Relaxed crystal structures

TaON (C2/m), relaxed in r2SCAN:
{"group": "C2/m", "cell": {"a": 13.063, "b": 3.857, "c": 6.722, "beta": 107.68}, "sites": [["Ta", "4i", 0.1023, 0, 0.2078], ["Ta", "4i", 0.1885, 0, 0.8049], ["O", "4i", 0.1403, 0, 0.5065], ["O", "4i", 0.3649, 0, 0.7892], ["N", "4i", 0.0543, 0, 0.863], ["N", "4i", 0.2586, 0, 0.1476]]}

TaON (C2/m), relaxed in r2SCANh:
{"group": "C2/m", "cell": {"a": 13.032, "b": 3.849, "c": 6.71, "beta": 107.67}, "sites": [["Ta", "4i", 0.1023, 0, 0.208], ["Ta", "4i", 0.1885, 0, 0.8047], ["O", "4i", 0.14, 0, 0.5065], ["O", "4i", 0.3645, 0, 0.7888], ["N", "4i", 0.0544, 0, 0.8636], ["N", "4i", 0.2585, 0, 0.1474]]}

Si2ON2 (Cmc21), relaxed in r2SCAN:
{"group": "Cmc2_1", "cell": {"a": 8.885, "b": 5.501, "c": 4.856}, "sites": [["Si", "8b", 0.1768, 0.1506, 0], ["O", "4a", 0, 0.2108, 0.0513], ["N", "8b", 0.2183, 0.1241, 0.6552]]}

Si3N4 (P63/m), relaxed in r2SCAN:
{"group": "P6_3/m", "cell": {"a": 7.606, "c": 2.906}, "sites": [["Si", "6h", 0.1755, 0.7694, 0.25], ["N", "6h", 0.3303, 0.0313, 0.25], ["N", "2c", "1/3", "2/3", 0.25]]}

Ca4ZrN4 (P-1), relaxed in r2SCAN:
{"group": "P-1", "cell": {"a": 6.119, "b": 6.119, "c": 9.286, "alpha": 84.52, "beta": 70.74, "gamma": 68.5}, "sites": [["Ca", "2i", 0.0379, 0.248, 0.4049], ["Ca", "2i", 0.2624, 0.2439, 0.9936], ["Ca", "2i", 0.3137, 0.7291, 0.8049], ["Ca", "2i", 0.4498, 0.263, 0.5743], ["Zr", "2i", 0.1074, 0.7202, 0.2348], ["N", "2i", 0.0761, 0.4883, 0.8019], ["N", "2i", 0.1853, 0.0139, 0.6154], ["N", "2i", 0.303, 0.5138, 0.3792], ["N", "2i", 0.3106, 0.8439, 0.0432]]}

TaON (P21/c), relaxed in r2SCAN:
{"group": "P2_1/c", "cell": {"a": 4.972, "b": 5.035, "c": 5.186, "beta": 99.64}, "sites": [["Ta", "4e", 0.207, 0.0453, 0.2839], ["O", "4e", 0.4379, 0.1742, 0.653], ["N", "4e", 0.0556, 0.744, 0.5211]]}
